Relaxed structures: amorphous SiO2/HfO2 with an oxide layer of 75% Ge and 25% Ho

Each slab has the added oxide between SiO2 below and HfO2 above. Learned potentials melted, quenched and relaxed it. DFT then relaxed only its middle, for up to 12 steps.

A slab (Ge6Hf24Ho2O111Si24), relaxed in r2SCAN:
167
Lattice="10.5 0 0 0 10.5 0 0 0 29" pbc="T T F"
O 8.124 0.929 5.14
O 9.106 3.44 5.34
O 7.974 6.078 5.283
O 0.269 1.223 5.412
O 7.489 8.835 5.357
O 5.513 0.102 5.453
Si 9.298 1.867 5.778
Si 7.098 10.354 5.801
O 2.879 0.58 5.952
O 4.642 2.486 6.044
Si 7.268 7.373 6.037
Si 8.251 4.642 6.062
O 5.643 7.14 6.077
O 1.047 9.253 6.216
Si 1.318 0.357 6.332
Si 4.408 0.924 6.336
O 6.774 4.021 6.262
O 4.247 4.987 6.299
O 2.831 7.26 6.396
Si 5.257 3.793 6.731
Si 4.265 6.544 6.719
Si 1.547 7.996 7.122
O 7.22 0.104 7.413
O 9.171 1.807 7.398
O 0.276 7.023 7.405
O 9.016 5.047 7.451
O 8.074 7.434 7.47
O 4.71 0.629 7.926
O 1.049 0.831 7.869
Si 9.333 6.546 8.025
O 5.75 8.758 8.23
O 5.366 3.629 8.343
O 4.401 6.579 8.341
O 2.059 8.61 8.53
Si 6.03 10.327 8.467
Si 10.263 1.562 8.55
O 2.837 3.448 8.903
O 0.284 2.904 9.285
Si 5.019 7.715 9.317
Si 4.322 3.621 9.505
O 9.334 6.58 9.629
O 9.809 0.512 9.721
O 3.248 0.193 9.896
Si 2.549 9.236 9.913
O 5.97 0.124 10.076
Si 1.623 3.375 10.051
O 3.828 8.292 10.291
O 4.751 2.36 10.392
O 6.131 7.225 10.357
O 4.517 4.845 10.529
Si 4.563 0.794 10.588
O 1.344 4.764 10.798
O 1.254 9.407 10.844
O 9.236 8.811 11.027
Si 10.26 10.064 10.98
Si 9.281 7.19 11.14
O 2.143 2.331 11.203
O 0.078 6.707 11.949
O 7.972 6.72 11.981
Si 6.426 7.217 11.965
Ge 5.033 4.497 12.148
O 4.222 0.846 12.213
Si 1.196 5.561 12.228
O 10.262 0.409 12.345
Si 3.103 2.138 12.499
O 6.418 3.491 12.465
O 5.413 6.112 12.702
O 2.576 6.184 12.694
O 6.132 8.577 12.736
O 3.788 3.548 12.94
O 8.097 1.775 13.303
O 0.571 4.512 13.347
O 2.281 1.585 13.707
Ge 9.557 0.984 13.823
Si 6.874 2.686 13.808
Ho 5.277 10.039 13.953
O 3.445 9.016 14.347
Ho 3.588 6.84 14.425
O 5.793 1.647 14.462
O 10.436 2.219 14.68
O 9.126 10.175 14.906
O 7.211 3.779 14.979
Ge 0.503 4.551 15.096
Ge 1.631 1.824 15.314
O 1.587 5.958 15.407
O 5.446 6.258 15.355
O 1.101 0.187 15.688
Ge 6.051 4.801 15.922
O 9.554 4.393 15.995
O 3.227 1.296 16.092
O 1.568 3.424 16.149
Hf 2.846 9.695 16.165
O 5.116 10.021 16.246
O 4.844 3.633 16.316
Ge 10.037 9.703 16.372
O 0.94 8.556 16.486
Hf 5.209 1.704 16.561
O 3.506 7.772 16.76
O 8.765 8.516 16.852
O 7.251 1.712 17.129
Hf 1.722 6.892 17.217
Hf 8.427 3.284 17.32
O 7.128 4.898 17.356
O 10.131 0.207 17.811
O 2.875 5.258 17.969
O 0.171 5.681 17.998
Hf 5.119 8.905 18.207
O 3.337 9.945 18.185
Hf 1.341 3.94 18.345
Si 8.032 8.439 18.286
O 6.867 7.276 18.419
O 10.029 2.885 18.514
O 7.015 9.749 18.46
O 4.926 1.736 18.559
O 1.978 2.232 19.119
O 7.345 3.2 19.237
O 1.686 7.408 19.253
Hf 6.891 5.314 19.37
O 9.154 8.153 19.418
Hf 10.479 1.053 19.512
Hf 6.826 1.188 19.499
O 4.479 7.675 19.508
Hf 3.335 0.815 19.63
Hf 3.346 6.156 19.738
Hf 10.354 6.628 19.759
O 8.633 0.503 20.101
O 5.061 5.023 20.117
O 8.711 5.359 20.122
O 5.168 10.366 20.135
O 1.513 4.944 20.176
O 1.546 10.425 20.177
O 3.356 1.101 21.788
O 6.857 1.101 21.791
O 10.357 1.094 21.792
O 10.36 6.344 21.796
O 3.357 6.352 21.793
O 6.856 6.353 21.796
O 3.358 3.826 21.989
O 6.861 3.827 21.984
O 10.359 3.818 21.986
O 3.358 9.075 21.991
O 6.856 9.075 21.989
O 10.357 9.068 21.977
Hf 1.607 4.939 22.278
Hf 5.109 4.944 22.274
Hf 8.611 4.941 22.277
Hf 1.606 10.188 22.27
Hf 5.107 10.191 22.276
Hf 8.608 10.19 22.271
Hf 3.356 2.353 23.374
Hf 6.858 2.357 23.373
Hf 10.357 2.35 23.377
Hf 3.357 7.603 23.38
Hf 6.857 7.606 23.38
Hf 10.357 7.605 23.375
O 1.606 1.058 23.742
O 5.104 1.063 23.745
O 8.606 1.06 23.744
O 1.61 6.311 23.75
O 5.105 6.312 23.748
O 8.608 6.312 23.749
O 1.605 3.5 23.806
O 5.11 3.503 23.799
O 8.608 3.502 23.803
O 1.602 8.753 23.801
O 5.108 8.754 23.808
O 8.611 8.755 23.8

A slab (Ge6Hf24Ho2O111Si24), relaxed in r2SCAN:
167
Lattice="10.5 0 0 0 10.5 0 0 0 29" pbc="T T F"
O 7.371 4.934 5.205
O 4.651 5.591 5.177
O 9.384 2.866 5.447
O 2.756 3.813 5.413
O 6.246 7.569 5.391
O 1.428 1.684 5.452
O 9.777 0.232 5.716
Si 6.162 5.963 5.694
O 4.251 1.66 5.879
Si 10.389 1.69 6.02
Si 8.045 3.649 6.033
Si 3.29 5.213 5.995
O 2.093 6.323 6.008
O 6.211 10.37 6.018
Si 2.782 2.344 6.101
O 6.855 2.518 6.056
O 8.3 8.687 6.165
Si 6.706 8.83 6.337
O 0.492 8.458 6.355
Si 5.757 1.38 6.492
Si 9.676 9.382 6.6
Si 1.117 7.121 7.046
O 6.214 5.723 7.299
O 8.59 4.231 7.473
O 3.717 4.89 7.526
O 10.267 6.33 7.532
O 10.495 1.789 7.652
O 2.528 2.356 7.719
O 6.161 8.542 7.834
O 5.701 1.542 8.105
O 9.468 9.701 8.171
O 0.676 4.146 8.337
Si 9.78 4.975 8.298
Si 5.046 5.304 8.331
O 2.06 7.514 8.318
Si 1.121 2.605 8.493
O 4.639 6.763 9.104
O 5.454 4.071 9.22
Si 6.107 7.837 9.305
Si 5.459 2.442 9.462
O 7.269 6.712 9.476
Si 2.961 7.161 9.598
Si 9.834 9.451 9.731
O 9.339 5.292 9.81
O 4.035 1.958 9.982
O 1.327 2.142 9.995
O 0.901 9.774 9.964
O 9.546 7.906 10.135
O 2.434 5.814 10.263
Si 8.618 6.609 10.431
O 3.17 8.562 10.353
O 6.556 2.372 10.625
O 8.909 10.399 10.645
O 5.902 8.425 10.732
Si 2.7 2.067 10.869
Si 2.094 9.593 11.054
O 2.608 0.575 11.547
O 8.964 2.353 11.742
O 2.765 3.447 11.684
Si 2.673 5.104 11.788
Si 8.867 0.716 12.049
O 8.282 6.417 11.995
Si 7.331 2.462 12.051
O 4.119 5.712 12.13
Ho 5.875 6.838 12.359
O 1.605 8.832 12.358
O 7.325 0.907 12.632
O 1.381 5.475 12.655
O 6.831 3.694 12.988
O 9.917 0.087 13.076
O 5.012 8.287 13.52
Ho 10.089 5.849 13.677
Hf 0.809 9.529 14.009
O 9.05 3.93 14.259
O 5.592 5.415 14.436
Ge 7.238 4.583 14.541
O 0.135 7.778 14.515
O 3.141 3.788 14.602
O 0.738 2.494 14.672
O 8.014 6.193 14.916
Ge 4.097 8.205 14.922
O 2.501 9.022 15.07
O 8.742 1.501 15.229
Si 9.735 2.791 15.187
Ge 4.114 5.048 15.305
O 3.263 6.621 15.289
O 2.966 1.237 15.388
Si 2.225 2.671 15.393
O 7.928 9.219 15.838
O 0.542 5.509 15.886
O 0.203 10.101 15.966
Ge 8.984 0.031 16.122
O 6.99 3.787 16.104
Hf 1.303 7.279 16.226
O 4.813 8.979 16.273
O 9.688 3.352 16.746
Hf 7.944 7.393 16.671
Hf 3.55 10.452 16.817
O 1.9 3.22 16.86
O 4.41 4.661 16.956
Ge 8.119 4.028 17.394
O 6.228 6.733 17.399
O 10.043 7.833 17.374
O 5.027 0.939 17.592
O 2.187 8.688 17.632
O 8.859 5.592 17.753
O 9.225 0.364 17.866
Hf 0.776 4.535 17.88
O 2.058 6.18 17.878
O 1.97 0.636 17.969
Hf 0.487 9.704 18.224
Ge 4.048 4.521 18.631
O 7.763 2.922 18.663
O 7.805 8.222 18.717
O 0.174 2.951 19.134
O 2.523 3.832 19.127
O 5.282 3.495 19.205
Hf 5.653 1.604 19.331
Hf 6.021 7.339 19.274
Hf 2.526 7.483 19.393
O 4.261 8.414 19.372
Hf 9.122 1.667 19.465
Hf 2.012 1.908 19.489
Hf 9.324 6.966 19.46
O 4.103 5.927 19.712
O 0.564 8.336 19.69
O 0.311 5.644 19.79
O 0.385 0.531 19.925
O 7.388 0.672 19.955
O 3.84 0.969 19.966
O 7.48 6.027 19.997
O 2.194 1.814 21.567
O 5.688 1.812 21.561
O 9.197 1.816 21.559
O 2.194 7.063 21.564
O 5.691 7.064 21.563
O 9.195 7.066 21.561
O 2.192 4.541 21.757
O 5.689 4.542 21.752
O 9.191 4.544 21.754
O 2.194 9.789 21.755
O 5.69 9.792 21.759
O 9.194 9.796 21.755
Hf 0.445 0.412 22.048
Hf 7.442 0.409 22.046
Hf 0.441 5.66 22.047
Hf 3.94 5.661 22.048
Hf 7.441 5.661 22.047
Hf 3.942 0.41 22.052
Hf 2.191 3.076 23.149
Hf 5.69 3.075 23.142
Hf 9.191 3.074 23.142
Hf 2.192 8.325 23.146
Hf 5.691 8.324 23.147
Hf 9.193 8.327 23.143
O 0.442 1.786 23.518
O 3.943 1.787 23.521
O 7.443 1.786 23.512
O 0.442 7.037 23.515
O 3.941 7.036 23.519
O 7.443 7.036 23.515
O 0.439 4.227 23.572
O 3.942 4.228 23.575
O 7.439 4.225 23.568
O 0.442 9.479 23.573
O 3.94 9.477 23.579
O 7.442 9.477 23.572

A slab (Ge6Hf24Ho2O111Si24), relaxed in r2SCAN:
167
Lattice="10.5 0 0 0 10.5 0 0 0 29" pbc="T T F"
O 0.847 8.879 5.062
O 0.932 1.259 5.278
O 0.265 6.257 5.389
O 2.784 7.264 5.405
Si 1.23 7.497 5.833
Si 0.783 10.255 5.914
O 1.045 3.868 5.983
O 5.348 8.243 6.015
O 8.918 4.305 6.052
O 4.71 5.647 6.143
Si 10.377 4.962 6.296
Si 4.135 7.156 6.262
Si 1.398 2.364 6.407
O 9.794 10.191 6.51
O 8.168 1.87 6.633
O 2.973 2.084 6.709
O 4.761 0.127 6.799
O 6.418 3.913 6.83
O 2.071 10.156 6.932
Si 7.937 3.423 7.006
O 7.31 9.97 7.015
Si 5.804 9.42 7.083
Si 8.584 0.428 7.257
Si 3.33 0.616 7.338
Si 5.347 4.935 7.458
O 1.03 7.616 7.462
O 0.608 2.029 7.788
O 3.703 7.353 7.821
O 10.328 5.417 7.859
O 4.253 4.157 8.367
O 5.888 6.121 8.48
O 8.192 3.64 8.58
Si 0.256 6.779 8.627
O 5.713 8.797 8.587
O 9.165 0.664 8.779
O 3.46 0.611 8.946
Si 4.938 7.411 8.877
Si 0.024 1.439 9.166
O 9.562 7.609 9.458
O 1.375 6.436 9.787
Si 4.009 3.572 9.932
O 1.047 0.524 9.979
Si 8.854 3.505 10.011
O 10.237 2.708 10.098
Si 2.609 0.861 10.254
O 5.351 2.732 10.31
O 2.807 2.508 10.354
O 4.507 7.677 10.39
O 9.174 4.968 10.558
O 7.863 2.696 10.974
O 3.796 4.835 10.976
Si 9.489 8.088 11.053
O 3.06 10.187 11.257
Si 1.412 6.835 11.373
Si 6.396 3.073 11.496
O 0.536 8.196 11.49
O 8.816 9.475 11.509
O 6.372 4.687 11.734
Ge 3.786 8.631 11.675
Si 9.544 5.426 12.046
O 8.838 6.917 12.077
O 2.776 7.235 12.111
O 0.646 5.66 12.211
Ge 4.843 5.365 12.307
O 5.419 6.928 12.713
O 6.131 2.466 12.943
O 8.563 1.133 12.977
O 4.556 9.315 13.059
Si 8.598 10.005 13.058
O 9.109 4.314 13.151
O 7.292 9.267 13.624
Ge 9.168 2.588 13.691
O 4.473 4.622 13.912
O 0.341 2.401 14.011
Hf 6.628 7.46 14.224
O 9.765 9.666 14.168
Hf 6.197 3.6 14.606
O 7.061 5.44 14.622
O 2.556 8.523 14.635
Si 4.043 9.148 14.588
O 3.761 0.09 15.248
O 8.218 2.902 15.16
O 2.654 3.019 15.268
O 5.144 8.173 15.308
O 8.401 7.433 15.384
O 5.888 1.72 15.489
Ge 1.031 2.553 15.618
O 2.402 6.248 15.737
Ge 9.479 8.786 15.666
Hf 3.467 4.636 15.938
Ho 8.977 5.316 15.87
Si 2.012 7.789 15.961
O 0.4 7.853 16.002
Ge 4.644 0.937 16.441
O 5.36 4.125 16.45
O 0.771 1.07 16.453
O 0.327 3.975 16.457
Ho 7.624 1.115 16.675
O 8.793 9.754 16.964
O 2.638 8.422 17.338
O 5.636 10.235 17.305
O 7.64 4.954 17.444
O 3.744 1.894 17.524
O 9.831 5.953 17.843
O 2.804 4.673 17.854
O 9.118 2.02 17.991
O 6.492 2.519 18.037
Si 6.279 4.216 18.009
Hf 0.429 0.913 18.415
Hf 0.768 4.712 18.414
O 5.385 5.544 18.433
O 0.25 9.249 18.606
O 1.349 2.683 18.939
O 7.165 8.04 19.027
Hf 5.658 9.411 19.128
Hf 2.045 8.607 19.203
O 2.154 0.216 19.299
O 7.258 0.199 19.345
Hf 8.413 5.754 19.337
O 1.754 6.521 19.263
Hf 3.266 2.002 19.43
Hf 3.703 5.716 19.402
Hf 8.819 9.172 19.373
Hf 7.925 2.185 19.556
O 7.103 4.122 19.654
O 4.235 7.799 19.742
O 9.779 4.263 19.848
O 4.622 0.486 19.965
O 9.623 0.586 20.005
O 4.135 3.825 20.002
O 9.506 7.403 20.04
O 3.151 2.231 21.587
O 8.398 2.229 21.584
O 3.146 5.722 21.589
O 8.395 5.722 21.591
O 3.149 9.222 21.59
O 8.398 9.22 21.589
O 0.424 2.225 21.784
O 5.675 2.224 21.779
O 0.421 5.724 21.793
O 5.672 5.723 21.786
O 0.423 9.222 21.787
O 5.673 9.223 21.784
Hf 4.561 0.474 22.073
Hf 9.812 0.474 22.071
Hf 4.558 3.973 22.072
Hf 9.808 3.973 22.076
Hf 4.558 7.471 22.073
Hf 9.809 7.473 22.079
Hf 1.896 2.224 23.171
Hf 7.146 2.224 23.168
Hf 1.895 5.722 23.176
Hf 7.144 5.722 23.174
Hf 1.894 9.222 23.174
Hf 7.144 9.222 23.172
O 3.189 0.476 23.543
O 8.437 0.476 23.538
O 3.187 3.973 23.546
O 8.437 3.972 23.548
O 3.186 7.473 23.544
O 8.436 7.473 23.549
O 0.748 0.474 23.597
O 5.998 0.475 23.597
O 0.746 3.972 23.603
O 5.996 3.972 23.597
O 0.746 7.475 23.607
O 5.995 7.474 23.6
